Relaxed point defects in LuNbO4 (C2/c)

Each is one defect in a periodic cell, named by the atoms that it adds and removes. Nearby atoms may have rearranged, and its site needn't be the most stable one. Unless it was free, the lattice is the bulk crystal's, which may come from another functional.

One interstitial Al atom (AlLu10Nb10O40, charge +1), loosely relaxed in r2SCAN:
61
Lattice="7.1217 5.4164 3.7574 7.1217 -5.4164 3.7574 3.291 5.4164 -7.4856" pbc="T T T"
O 4.146 5.021 -6.42
O 5.658 2.869 -4.802
O 6.044 5.59 -4.816
Lu 7.661 3.921 -4.672
Nb 4.237 4.157 -4.71
O 11.135 7.713 -3.129
O 7.557 2.318 -3.002
O 11.544 4.982 -3
Nb 5.883 1.154 -2.843
Lu 9.479 1.32 -2.802
Nb 9.568 6.7 -2.839
O 11.522 2.29 -2.585
O 7.534 4.97 -2.623
O 8.017 7.716 -2.491
O 4.521 2.328 -2.284
O 9.682 5.654 -1.25
Nb 4.584 -0.471 -1.047
O 9.412 2.887 -1.002
Nb 7.936 4.104 -0.969
Lu 7.83 -1.368 -0.924
O 6.42 0.534 -0.939
Lu 11.408 3.95 -0.932
Lu 4.342 4.102 -0.908
Nb 14.866 4.113 -0.884
O 9.49 0.236 -0.84
O 2.552 0.521 -0.812
O 13.1 5.502 -0.806
O 13.393 2.889 -0.728
O 9.869 8.418 -0.742
O 6.358 3.282 -0.485
O 4.1 2.419 0.658
O 7.928 5.177 0.685
O 11.451 -0.421 0.77
Nb 9.593 1.208 0.815
Lu 13.261 1.258 0.803
O 11.247 2.208 0.841
O 15.077 4.986 0.802
O 11.08 5.218 0.809
O 4.515 -0.132 0.937
Lu 9.646 6.87 0.857
Nb 2.676 1.229 0.996
Lu 6.143 1.464 1.051
O 7.931 -0.257 1.184
O 8.207 2.358 1.278
O 9.428 -2.176 2.447
O 12.818 3.377 2.488
O 10.156 0.754 2.728
O 5.993 3.02 2.653
Nb 7.859 -1.292 2.825
Al 11.458 2.15 2.819
Lu 8.138 4.046 2.803
O 6.388 -2.506 2.903
O 12.77 0.781 2.92
O 6.082 0.237 3.047
O 10.221 3.414 2.989
O 14.707 2.386 4.359
O 11.704 2.261 4.776
O 11.596 -0.362 4.909
Nb 13.345 1.191 4.851
Lu 9.701 1.255 4.877
O 13.589 0.278 6.493

One interstitial Al atom (AlLu10Nb10O40, charge -1), loosely relaxed in r2SCAN:
61
Lattice="7.1217 5.4164 3.7574 7.1217 -5.4164 3.7574 3.291 5.4164 -7.4856" pbc="T T T"
O 4.066 4.99 -6.426
O 6.046 5.66 -4.757
O 5.751 3.012 -4.684
Nb 4.258 4.261 -4.665
Lu 7.83 4.055 -4.627
O 2.813 3.019 -4.391
O 7.792 2.439 -3.065
O 11.081 7.74 -2.996
O 11.523 5.099 -2.872
Lu 9.716 1.34 -2.802
Nb 6.055 1.752 -2.846
Nb 9.584 6.64 -2.758
O 7.623 5.085 -2.648
O 11.655 2.238 -2.47
O 4.353 2.384 -2.362
O 8.067 7.647 -2.415
O 6.08 0.446 -1.271
O 9.322 2.985 -1.16
Lu 11.282 3.869 -1.07
O 9.681 5.638 -1.093
O 2.227 0.352 -0.97
Nb 7.869 4.165 -0.992
Nb 14.971 4.201 -1.028
Lu 4.255 4.056 -0.909
Lu 7.96 -1.477 -0.814
O 9.513 0.27 -0.799
O 6.336 3.052 -0.797
O 13.157 5.796 -0.586
O 13.321 3.267 -0.35
O 11.103 2.266 0.649
O 7.879 4.994 0.742
O 4.149 2.479 0.773
O 11.455 -0.336 0.855
Nb 2.887 1.005 0.884
Nb 9.656 1.159 0.945
Lu 6.172 1.408 0.894
O 15.013 4.85 0.879
O 11.301 4.967 0.949
Lu 9.641 6.743 0.87
O 4.739 -0.237 1.006
Lu 13.122 1.385 0.996
Al 13.128 4.546 1.02
O 7.772 -0.32 1.076
O 8.188 2.316 1.256
O 12.981 3.34 2.357
O 9.378 -2.277 2.472
O 5.964 2.963 2.613
O 9.811 0.393 2.723
Lu 7.961 3.967 2.816
Nb 7.981 -1.137 2.858
O 6.175 0.33 3.037
O 12.984 0.385 2.96
Nb 11.14 4.596 2.966
O 6.574 -2.336 3.097
O 9.961 3.149 3.324
O 14.734 2.242 4.349
Nb 13.243 1.162 4.702
O 11.371 -0.259 4.814
Lu 9.803 1.414 4.786
O 11.84 2.344 5.073
O 13.356 0.231 6.452

One interstitial Al atom (AlLu10Nb10O40, charge -3), loosely relaxed in r2SCAN:
61
Lattice="7.1217 5.4164 3.7574 7.1217 -5.4164 3.7574 3.291 5.4164 -7.4856" pbc="T T T"
O 4.203 5.189 -6.421
O 5.848 3.108 -4.875
O 6.084 5.866 -4.798
Lu 7.851 4.109 -4.693
Nb 4.244 4.216 -4.694
O 2.82 3.043 -4.303
O 11.034 7.912 -2.956
Nb 6.203 1.348 -2.906
O 7.659 2.604 -2.854
O 4.431 4.958 -2.918
O 11.362 5.277 -2.944
O 7.683 5.219 -2.755
Nb 9.568 6.653 -2.839
Lu 9.616 1.491 -2.739
O 8.1 7.805 -2.566
O 4.603 2.264 -2.49
O 11.56 2.42 -2.47
O 5.928 0.413 -1.191
Lu 11.454 4.149 -1.108
O 9.62 5.822 -1.099
Lu 7.933 -1.46 -0.993
Nb 7.743 4.396 -1.011
O 9.574 0.152 -0.927
O 9.396 3.233 -0.946
Lu 4.349 3.994 -0.873
Nb 14.858 4.344 -0.88
O 12.902 5.841 -0.801
O 2.614 0.381 -0.746
O 6.194 5.823 -0.681
O 6.399 3.152 -0.545
O 13.34 3.211 -0.501
O 7.441 -0.404 0.816
O 10.961 2.094 0.783
O 4.128 2.476 0.777
O 4.496 -0.157 0.885
Nb 2.661 1.286 0.939
Lu 6.155 1.461 0.927
O 8.36 4.759 0.912
O 14.959 5.253 0.889
Nb 9.384 0.571 1.048
Lu 13.033 1.457 0.982
Al 9.676 3.331 0.957
O 10.97 4.721 1.014
Lu 9.699 6.78 0.998
O 8.239 2.2 1.307
O 12.992 3.191 2.412
O 5.932 3.141 2.509
O 9.519 -2.461 2.604
Nb 8.186 -1.016 2.661
O 6.415 -2.461 2.822
O 10.047 0.231 2.92
O 6.12 0.392 2.928
O 9.883 3.24 2.914
Lu 7.827 4.08 2.97
Nb 11.574 4.293 2.952
O 14.828 2.2 4.324
Lu 9.744 1.498 4.653
O 11.703 2.649 4.652
O 11.569 -0.111 4.899
Nb 13.198 1.435 4.938
O 13.549 0.355 6.526

One interstitial Al atom (AlLu10Nb10O40, charge -2, atomic moments summing to 0.9 μB), loosely relaxed in r2SCAN:
61
Lattice="7.1217 5.4164 3.7574 7.1217 -5.4164 3.7574 3.291 5.4164 -7.4856" pbc="T T T"
O 4.183 5.21 -6.403
O 5.809 3.148 -4.908
O 6.074 5.839 -4.78
Lu 7.866 4.119 -4.672
Nb 4.243 4.221 -4.699
O 2.811 3.063 -4.324
O 7.633 2.502 -3.024
O 11.036 7.906 -2.967
Nb 6.17 1.317 -2.864
O 4.408 4.956 -2.916
O 11.356 5.276 -2.926
O 7.722 5.249 -2.758
Nb 9.566 6.665 -2.841
Lu 9.607 1.508 -2.749
O 8.097 7.843 -2.612
O 4.598 2.244 -2.463
O 11.583 2.451 -2.535
O 5.974 0.37 -1.162
Lu 11.438 4.14 -1.098
O 9.649 5.847 -1.093
Lu 7.909 -1.435 -1.035
O 9.404 3.211 -0.972
Nb 7.756 4.47 -0.976
O 9.547 0.17 -0.932
Nb 14.856 4.222 -0.873
Lu 4.402 4.042 -0.832
O 12.895 5.863 -0.764
O 2.617 0.429 -0.722
O 6.422 3.129 -0.564
O 13.278 3.155 -0.482
O 7.516 -0.422 0.84
O 10.95 2.091 0.793
O 4.111 2.501 0.792
O 4.512 -0.17 0.888
Lu 6.177 1.473 0.916
Al 9.674 3.332 0.946
O 14.953 5.243 0.851
Nb 9.413 0.579 1.034
Nb 2.664 1.286 0.985
Lu 13.023 1.45 0.986
O 10.994 4.724 1.047
O 8.408 4.753 0.963
Lu 9.691 6.774 0.987
O 8.278 2.17 1.327
O 9.505 -2.382 2.482
O 5.995 3.114 2.461
O 12.963 3.172 2.469
Nb 8.183 -1.021 2.708
O 6.474 -2.406 2.819
O 10.016 0.247 2.929
O 6.165 0.394 2.921
O 9.9 3.253 2.934
Lu 7.833 4.112 2.983
Nb 11.552 4.284 2.968
O 13.158 0.41 3.068
O 14.804 2.129 4.246
Lu 9.742 1.476 4.694
O 11.697 2.607 4.727
O 11.542 -0.116 4.95
Nb 13.191 1.412 4.886
O 13.551 0.402 6.494

One interstitial Al atom (AlLu10Nb10O40, atomic moments summing to 0.9 μB), loosely relaxed in r2SCAN:
61
Lattice="7.1217 5.4164 3.7574 7.1217 -5.4164 3.7574 3.291 5.4164 -7.4856" pbc="T T T"
O 4.158 5.024 -6.439
O 5.655 2.887 -4.822
O 6.045 5.595 -4.824
Lu 7.66 3.904 -4.682
Nb 4.23 4.178 -4.718
O 11.136 7.708 -3.135
O 7.542 2.315 -3.009
O 11.534 4.986 -2.984
Nb 5.871 1.149 -2.833
Lu 9.473 1.32 -2.799
Nb 9.568 6.703 -2.834
O 11.53 2.288 -2.576
O 7.541 4.98 -2.636
O 8.02 7.721 -2.484
O 4.522 2.345 -2.3
O 9.678 5.667 -1.237
O 9.406 2.916 -1.057
Nb 4.586 -0.479 -1.035
Nb 7.947 4.125 -0.973
Lu 7.838 -1.375 -0.907
O 9.527 0.202 -0.857
O 6.42 0.539 -0.937
Lu 11.413 3.934 -0.91
Lu 4.343 4.115 -0.918
Nb 14.887 4.141 -0.879
O 2.553 0.533 -0.814
O 13.094 5.502 -0.794
O 13.415 2.897 -0.743
O 9.882 8.411 -0.746
O 6.364 3.3 -0.478
O 4.111 2.415 0.634
O 7.981 5.159 0.715
O 11.469 -0.416 0.767
Nb 9.59 1.16 0.84
Lu 13.26 1.268 0.789
O 11.256 2.222 0.834
O 15.044 4.994 0.826
O 11.085 5.229 0.818
O 4.52 -0.127 0.94
Lu 9.63 6.879 0.859
Nb 2.687 1.237 0.992
Lu 6.165 1.472 1.05
O 7.872 -0.274 1.17
O 8.213 2.357 1.305
O 9.426 -2.159 2.44
O 12.824 3.379 2.484
O 5.98 3.005 2.66
Nb 7.847 -1.281 2.832
O 10.164 0.741 2.762
Al 11.457 2.147 2.818
Lu 8.136 4.037 2.789
O 12.77 0.764 2.891
O 6.394 -2.493 2.958
O 6.081 0.246 3.047
O 10.221 3.421 2.989
O 14.703 2.381 4.338
Nb 13.35 1.139 4.823
O 11.703 2.265 4.772
O 11.563 -0.37 4.901
Lu 9.708 1.249 4.893
O 13.513 0.227 6.511

One interstitial Al atom (AlLu24Nb24O96, charge +3), relaxed in r2SCAN:
145
Lattice="0.3237 -5.4164 11.2372 -7.0138 10.8328 -0.0117 -7.0138 -10.8328 -0.0117" pbc="T T T"
O -6.41 -3.08 0.57
O -6.395 7.714 0.627
O -2.434 -0.343 0.744
O -2.881 2.337 0.67
O -9.882 2.368 0.662
O -5.976 -5.732 0.784
O -6.004 5.048 0.818
Nb -7.888 -4.179 0.895
Lu -11.387 -4.025 0.935
Lu -4.37 -4.036 0.932
O -9.432 -0.298 0.882
Nb -4.365 1.204 0.896
Nb -7.886 6.578 0.914
Lu -7.85 -9.407 0.962
O -9.379 -2.964 1.007
O -6.268 -0.313 1.033
Nb -11.358 1.257 0.983
Lu -7.868 1.407 0.957
O -9.743 -5.704 1.082
O -9.732 5.086 1.07
O -2.316 -3.094 1.21
O -13.277 -0.294 1.152
O -5.824 2.343 1.23
O -5.827 -8.462 1.263
O -4.594 -2.297 2.441
O -8.082 -7.701 2.495
O -11.59 -2.299 2.469
O -8.066 3.092 2.545
O -7.676 -5.018 2.616
O -4.158 0.362 2.621
O -7.7 5.765 2.649
O -11.176 0.354 2.694
Lu -6.045 -6.781 2.814
Nb -9.564 -6.595 2.775
Lu -2.551 -1.39 2.762
Nb -6.067 -1.178 2.758
Lu -6.045 4.03 2.803
Nb -9.54 4.233 2.81
O -11.453 -5.047 2.922
Lu -9.564 -1.345 2.857
Nb -13.064 -1.193 2.861
O -7.957 -10.466 2.963
O -4.425 -5.069 2.974
O -7.54 -2.312 3.047
O -7.902 0.381 2.983
O -3.999 -7.718 3.15
O -0.524 -2.304 3.131
O -4.02 3.125 3.161
O -9.778 -3.047 4.346
O -6.285 -8.505 4.393
O -2.778 -3.068 4.39
O -9.341 -5.695 4.474
O -5.863 -0.319 4.478
O -5.881 -11.148 4.58
O -2.337 -5.741 4.563
Nb -11.267 -4.151 4.635
Lu -7.748 -3.993 4.64
Lu -4.227 1.367 4.639
O -6.225 2.423 4.567
Nb -7.737 -9.652 4.689
Nb -4.225 -4.223 4.696
Nb -7.714 1.218 4.713
Lu -11.242 1.397 4.694
O -6.173 5.118 4.748
Lu -7.751 6.822 4.658
O -2.614 -0.375 4.775
O -9.607 -0.307 4.847
O -6.176 -5.765 4.856
O -5.715 -3.102 4.948
O -12.742 -3.032 4.93
O -9.23 -8.526 4.985
O -9.19 2.325 5.031
O -7.984 -2.345 6.249
O -4.46 -7.755 6.269
O -11.122 -5.023 6.332
O -0.955 -2.397 6.292
O -7.638 -10.55 6.42
Lu -9.324 -6.755 6.359
O -4.062 -5.113 6.415
O -7.495 0.337 6.415
Nb -6.032 4.237 6.428
Lu -5.951 -1.432 6.474
Nb -2.438 -1.268 6.46
O -4.389 3.228 6.499
Lu -5.938 -12.237 6.583
Lu -2.441 -6.82 6.572
Nb -5.926 -6.633 6.556
Nb -9.454 -1.206 6.56
O -4.329 0.203 6.577
O -7.899 -5.057 6.716
O -11.336 0.324 6.713
O -7.665 5.7 6.74
O -3.902 -2.386 6.834
O -7.42 -7.749 6.87
O -10.918 -2.328 6.864
O -7.404 3.094 6.922
O -9.85 -8.669 8.142
O -13.157 -3.187 8.095
O -6.151 -3.073 8.112
O -9.657 2.308 8.122
O -5.799 -5.729 8.278
O -9.21 -0.363 8.273
O -2.348 -0.419 8.272
O -5.474 4.761 8.35
Nb -4.133 -9.628 8.434
Lu -7.674 -9.47 8.408
Al -11.149 -7.383 8.43
Nb -7.604 -4.191 8.393
Lu -11.149 -4.069 8.43
Lu -4.138 -4.044 8.418
Nb -4.136 0.721 8.419
Lu -7.606 1.367 8.435
O -9.814 -6.081 8.521
Nb -0.67 -4.188 8.469
O -6.068 -11.186 8.58
O -2.474 -5.732 8.566
O -5.928 -0.418 8.571
O -5.622 -8.518 8.708
O -9.141 -3.183 8.738
O -5.436 2.163 8.708
O -2.127 -3.079 8.752
O -7.869 -7.738 9.91
O -4.371 -2.397 10.03
O -11.384 -2.319 9.966
O -7.861 3.086 9.968
O -3.942 -10.509 10.144
O -7.63 -5.139 10.109
O -0.374 -5.055 10.148
Nb -5.829 -12.026 10.306
Lu -5.827 -6.816 10.267
Nb -2.35 -6.64 10.284
Lu -9.351 -1.409 10.288
O -3.948 0.198 10.261
O -7.765 -10.49 10.429
O -10.903 -7.609 10.36
O -4.209 -5.113 10.425
Lu -2.313 -1.426 10.357
Nb -5.837 -1.273 10.368
O -7.673 0.281 10.419
Nb -9.242 -6.616 10.45
O -11.192 -5.025 10.521
Lu -5.964 4.083 10.51
O -7.298 -13.173 10.586
O -3.812 -7.765 10.578
O -7.318 -2.398 10.57

One interstitial Al atom (AlLu24Nb24O96, charge +2, atomic moments summing to 0.9 μB), relaxed in r2SCAN:
145
Lattice="0.3237 -5.4164 11.2372 -7.0138 10.8328 -0.0117 -7.0138 -10.8328 -0.0117" pbc="T T T"
O -6.388 -3.08 0.542
O -2.887 2.348 0.606
O -9.902 2.417 0.641
O -6.405 7.771 0.61
O -6.113 -5.679 0.746
O -5.908 5.086 0.749
O -2.473 -0.304 0.767
Lu -7.862 -9.407 0.893
Lu -4.35 -3.993 0.909
O -9.479 -0.186 0.918
Nb -4.346 1.219 0.917
Nb -7.887 6.648 0.918
Nb -7.776 -4.206 1.043
O -9.408 -3.182 0.986
Nb -11.359 1.278 0.99
Lu -7.859 1.437 0.983
O -9.715 -5.78 1.127
Lu -11.5 -4.03 1.083
O -13.224 -0.276 1.055
O -6.287 -0.32 1.064
O -9.74 5.133 1.058
O -5.834 -8.422 1.2
O -2.332 -3.057 1.222
O -5.818 2.357 1.224
O -4.611 -2.305 2.443
O -8.085 -7.776 2.532
O -11.598 -2.284 2.484
O -8.085 3.115 2.516
O -4.186 0.334 2.637
O -7.629 5.781 2.617
O -7.659 -5.109 2.723
O -11.224 0.383 2.697
Lu -6.052 -6.803 2.81
Nb -9.548 -6.644 2.824
Lu -2.561 -1.373 2.781
Lu -9.583 -1.348 2.826
Nb -13.087 -1.152 2.78
Nb -6.086 -1.198 2.768
Lu -6.05 4.013 2.822
Nb -9.574 4.233 2.773
O -7.931 -10.49 2.904
O -4.453 -5.077 2.916
O -7.572 -2.404 2.909
O -11.479 -5.1 2.978
O -7.931 0.33 2.993
O -4.011 -7.746 3.103
O -0.51 -2.305 3.105
O -4.022 3.081 3.131
O -9.786 -3.105 4.316
O -2.791 -3.101 4.326
O -6.274 -8.503 4.36
O -6.264 2.327 4.406
O -5.867 -11.172 4.527
O -9.374 -5.76 4.55
O -2.357 -5.752 4.504
O -5.893 -0.361 4.497
Nb -7.754 -9.622 4.618
Lu -4.237 1.377 4.632
Nb -11.259 -4.217 4.684
Nb -4.267 -4.215 4.654
Lu -7.76 -4.016 4.68
Nb -7.734 1.194 4.71
Lu -11.259 1.404 4.701
Lu -7.757 6.804 4.656
O -6.102 -5.74 4.813
O -9.648 -0.341 4.849
O -2.619 -0.336 4.785
O -6.133 5.045 4.841
O -5.737 -3.068 4.922
O -9.227 -8.519 5.009
O -12.736 -3.105 4.975
O -9.209 2.311 5.02
O -7.985 -2.322 6.232
O -0.968 -2.344 6.224
O -7.544 -10.508 6.335
O -4.468 -7.717 6.256
O -11.092 -5.099 6.383
O -4.061 -5.06 6.389
O -7.532 0.329 6.437
O -4.437 3.009 6.42
Lu -5.957 -12.236 6.523
Lu -9.434 -6.783 6.544
Lu -2.419 -6.781 6.545
Lu -5.94 -1.391 6.522
Nb -2.449 -1.227 6.503
Nb -5.918 -6.56 6.55
Nb -9.445 -1.186 6.574
O -4.355 0.311 6.601
Nb -5.92 4.215 6.57
O -7.776 -5.038 6.658
O -11.371 0.359 6.726
O -7.824 5.755 6.681
O -7.407 -7.692 6.846
O -10.927 -2.314 6.815
O -3.92 -2.346 6.812
O -7.392 3.103 6.89
O -13.196 -3.058 8.114
O -6.167 -3.009 8.133
O -9.662 2.366 8.117
Lu -7.514 -9.447 8.229
O -2.292 -0.361 8.203
O -9.607 -8.597 8.333
O -5.765 -5.691 8.273
O -9.269 -0.282 8.28
Nb -4.228 1.203 8.285
O -5.732 5.094 8.279
Nb -4.106 -9.591 8.432
O -9.526 -5.595 8.436
Nb -0.64 -4.201 8.414
Nb -7.655 -4.136 8.366
Lu -11.159 -3.982 8.378
Lu -4.134 -3.992 8.421
Lu -7.645 1.423 8.437
O -6.095 -11.162 8.588
O -2.521 -5.721 8.564
O -5.883 -0.266 8.595
O -5.597 -8.478 8.726
O -2.097 -3.073 8.746
O -9.111 -2.988 8.686
O -5.608 2.333 8.798
O -7.985 -7.589 9.967
O -11.354 -2.306 9.957
O -4.342 -2.207 9.967
O -7.861 3.131 9.993
O -7.473 -4.971 10.132
O -0.416 -5.031 10.142
O -3.984 -10.491 10.155
O -3.659 0.674 10.19
Nb -5.794 -12.031 10.265
Al -9.345 -8.806 10.274
Lu -5.885 -6.762 10.266
Nb -2.332 -6.591 10.285
Nb -9.343 -6.135 10.295
Lu -9.344 -1.352 10.292
Lu -2.332 -1.325 10.287
Nb -5.883 -1.205 10.312
Lu -5.791 4.072 10.309
O -8.015 -10.157 10.377
O -4.254 -5.031 10.434
O -7.691 0.338 10.427
O -11.209 -4.968 10.451
O -7.335 -13.031 10.614
O -3.813 -7.705 10.578
O -10.704 -7.591 10.594
O -7.335 -2.316 10.61

One interstitial Co atom (CoLu10Nb10O40, charge +3), loosely relaxed in r2SCAN:
61
Lattice="7.1217 5.4164 3.7574 7.1217 -5.4164 3.7574 3.291 5.4164 -7.4856" pbc="T T T"
O 4.087 5.141 -6.36
O 5.79 3.061 -4.855
O 6.112 5.775 -4.81
Lu 7.771 4.101 -4.659
Nb 4.279 4.177 -4.681
O 2.813 3.07 -4.345
O 11.451 5.14 -2.953
O 11.083 7.829 -3.021
O 7.647 2.501 -2.88
Nb 6.164 1.314 -2.801
Lu 9.614 1.404 -2.79
Nb 9.581 6.686 -2.804
O 7.642 5.156 -2.694
O 11.576 2.412 -2.533
O 8.091 7.806 -2.541
O 4.59 2.225 -2.425
O 6.134 0.3 -1.137
O 9.691 5.799 -1.115
Lu 7.899 -1.426 -0.964
Lu 11.483 4.109 -1.041
Nb 7.788 4.255 -1.021
O 9.419 3.193 -0.94
Lu 4.348 3.986 -0.864
Nb 14.892 4.217 -0.9
O 9.476 0.247 -0.833
O 2.556 0.377 -0.713
O 6.12 5.716 -0.695
O 12.965 5.818 -0.706
O 6.407 3.087 -0.588
O 13.4 3.112 -0.604
O 11.073 2.195 0.676
O 4.156 2.387 0.712
O 11.536 -0.397 0.836
O 15.082 5.167 0.779
O 4.608 -0.263 0.862
O 8.328 4.785 0.876
Nb 9.686 0.864 0.965
Nb 2.665 1.269 0.974
Lu 6.179 1.409 0.963
Lu 13.189 1.409 0.966
Co 9.684 3.434 0.965
Lu 9.682 6.777 0.965
O 7.835 -0.397 1.093
O 11.04 4.79 1.051
O 8.297 2.192 1.254
O 9.436 -2.348 2.518
O 5.971 3.111 2.532
O 12.961 3.087 2.516
O 9.895 0.244 2.763
Nb 7.969 -1.239 2.853
O 9.952 3.189 2.87
Nb 11.58 4.256 2.946
O 6.46 -2.356 3.027
O 6.14 0.357 2.98
Lu 7.889 4.109 2.972
O 14.777 2.228 4.353
Nb 13.206 1.311 4.729
Lu 9.757 1.401 4.721
O 11.723 2.496 4.815
O 11.416 -0.252 4.905
O 13.533 0.404 6.393

One interstitial Co atom (CoLu10Nb10O40, charge +1, atomic moments summing to 2 μB), loosely relaxed in r2SCAN:
61
Lattice="7.1217 5.4164 3.7574 7.1217 -5.4164 3.7574 3.291 5.4164 -7.4856" pbc="T T T"
O 4.075 5.07 -6.413
O 5.716 3.05 -4.934
O 6.13 5.708 -4.847
Lu 7.742 4.001 -4.69
Nb 4.234 4.195 -4.693
O 2.767 3.063 -4.385
O 7.538 2.327 -3.079
O 11.024 7.735 -3.083
O 11.457 5.057 -2.931
Nb 6.055 1.212 -2.801
Lu 9.561 1.357 -2.796
Nb 9.561 6.601 -2.796
O 7.666 5.057 -2.661
O 4.584 2.325 -2.476
O 11.584 2.328 -2.514
O 8.098 7.736 -2.509
O 9.36 3.044 -1.197
O 6.229 0.378 -1.064
O 9.731 5.72 -1.08
Nb 7.908 4.189 -0.951
Lu 7.866 -1.395 -0.924
Lu 4.356 4.013 -0.933
Lu 11.382 4.001 -0.903
Nb 14.891 4.194 -0.899
O 9.48 0.299 -0.811
O 2.482 0.378 -0.8
O 13.408 3.049 -0.66
O 12.993 5.708 -0.745
O 6.403 3.14 -0.592
O 4.126 2.324 0.611
O 11.157 2.288 0.701
O 11.523 -0.361 0.777
O 4.575 -0.295 0.839
Lu 13.258 1.356 0.836
O 7.992 5.09 0.775
O 15.048 5.07 0.821
Nb 9.638 1.139 0.92
Nb 2.655 1.213 0.938
Lu 9.666 6.822 0.931
Lu 6.166 1.405 0.963
O 7.84 -0.327 1.118
O 11.258 5.122 1.055
O 8.229 2.312 1.27
O 9.431 -2.277 2.484
O 5.945 3.062 2.52
O 12.968 3.192 2.459
O 9.974 0.435 2.735
Nb 7.925 -1.229 2.845
Co 11.477 1.933 2.825
Lu 7.967 4.022 2.817
Nb 11.477 4.386 2.826
O 12.98 0.435 2.917
O 6.101 0.303 2.974
O 6.473 -2.374 3.088
O 9.986 3.192 3.191
O 14.725 2.312 4.382
Nb 13.316 1.139 4.731
Lu 9.696 1.356 4.816
O 11.43 -0.363 4.873
O 11.796 2.287 4.951
O 13.475 0.298 6.462

One interstitial Co atom (CoLu10Nb10O40, charge -1), loosely relaxed in r2SCAN:
61
Lattice="7.1217 5.4164 3.7574 7.1217 -5.4164 3.7574 3.291 5.4164 -7.4856" pbc="T T T"
O 4.072 5.046 -6.438
O 5.674 3.058 -4.889
O 6.115 5.704 -4.845
Nb 4.22 4.218 -4.682
Lu 7.754 4.014 -4.63
O 2.771 3.058 -4.361
O 11.067 7.739 -3.109
O 7.505 2.382 -2.958
O 11.39 5.06 -2.895
Nb 6.028 1.234 -2.818
Lu 9.562 1.367 -2.801
Nb 9.632 6.584 -2.792
O 7.679 5.095 -2.635
O 4.538 2.311 -2.457
O 11.624 2.266 -2.45
O 8.181 7.75 -2.525
O 9.373 3.069 -1.2
O 6.196 0.416 -1.072
O 9.722 5.725 -1.055
Nb 7.903 4.177 -0.952
Lu 7.911 -1.371 -0.924
Lu 4.302 4.011 -0.947
Lu 11.413 4.014 -0.922
Nb 14.947 4.278 -0.903
O 2.474 0.281 -0.824
O 9.543 0.316 -0.77
O 13.037 5.741 -0.77
O 13.478 3.108 -0.666
O 6.362 3.184 -0.556
O 4.115 2.271 0.573
O 11.196 2.319 0.609
O 11.518 -0.371 0.804
Lu 13.327 1.407 0.794
O 7.964 5.094 0.757
O 4.564 -0.355 0.853
Nb 2.66 1.149 0.905
Lu 6.174 1.404 0.949
O 15.049 5.118 0.851
Lu 9.603 6.791 0.931
Nb 9.726 1.151 1.02
O 11.259 5.116 1.02
O 7.726 -0.355 1.066
O 8.239 2.301 1.278
O 13.08 3.255 2.339
O 9.371 -2.4 2.504
O 5.946 3.088 2.478
O 9.669 0.163 2.746
Co 11.645 2.001 2.666
Nb 7.96 -1.19 2.805
O 12.898 0.478 2.821
Lu 7.984 4.003 2.789
Nb 11.527 4.355 2.797
O 6.084 0.348 2.964
O 10.067 3.046 3.158
O 6.503 -2.293 3.261
O 14.66 2.325 4.348
Nb 13.168 1.2 4.645
Lu 9.819 1.38 4.718
O 11.405 -0.376 4.819
O 11.756 2.253 5.415
O 13.422 0.293 6.45

One interstitial Co atom (CoLu10Nb10O40, atomic moments summing to 1 μB), loosely relaxed in r2SCAN:
61
Lattice="7.1217 5.4164 3.7574 7.1217 -5.4164 3.7574 3.291 5.4164 -7.4856" pbc="T T T"
O 4.078 5.082 -6.439
O 5.691 3.068 -4.889
O 6.134 5.718 -4.859
Nb 4.207 4.198 -4.715
Lu 7.75 4.031 -4.646
O 2.751 3.056 -4.38
O 11.048 7.772 -3.063
O 7.519 2.357 -3.013
O 11.487 5.098 -2.92
Nb 6.051 1.213 -2.787
Lu 9.557 1.366 -2.823
Nb 9.595 6.622 -2.783
O 7.691 5.093 -2.652
O 4.554 2.291 -2.454
O 11.606 2.318 -2.492
O 8.122 7.755 -2.522
O 9.359 3.072 -1.223
O 6.216 0.344 -1.057
O 9.754 5.734 -1.074
Nb 7.889 4.191 -0.956
Lu 7.853 -1.404 -0.914
Lu 4.354 4.001 -0.947
Lu 11.395 4.017 -0.915
Nb 14.92 4.235 -0.899
O 2.482 0.335 -0.812
O 9.479 0.294 -0.835
O 13.438 3.086 -0.655
O 13.003 5.735 -0.732
O 6.392 3.117 -0.587
O 4.129 2.298 0.594
O 11.153 2.289 0.589
O 11.507 -0.375 0.755
O 4.579 -0.328 0.834
Lu 13.279 1.368 0.808
O 7.996 5.087 0.758
O 15.037 5.089 0.837
Nb 9.653 1.134 0.904
Nb 2.653 1.193 0.921
Lu 9.612 6.812 0.933
Lu 6.172 1.398 0.961
O 7.828 -0.315 1.102
O 11.254 5.081 1.07
O 8.24 2.32 1.261
O 12.968 3.132 2.444
O 9.42 -2.303 2.496
O 5.951 3.068 2.503
O 9.935 0.389 2.712
Co 11.489 1.802 2.705
O 12.976 0.387 2.841
Lu 7.966 4.031 2.796
Nb 11.485 4.321 2.828
Nb 7.961 -1.181 2.852
O 6.12 0.343 2.979
O 6.517 -2.293 3.2
O 10.013 3.121 3.208
O 14.693 2.328 4.363
Nb 13.202 1.176 4.671
Lu 9.782 1.402 4.813
O 11.396 -0.373 4.851
O 11.784 2.322 5.296
O 13.429 0.286 6.445
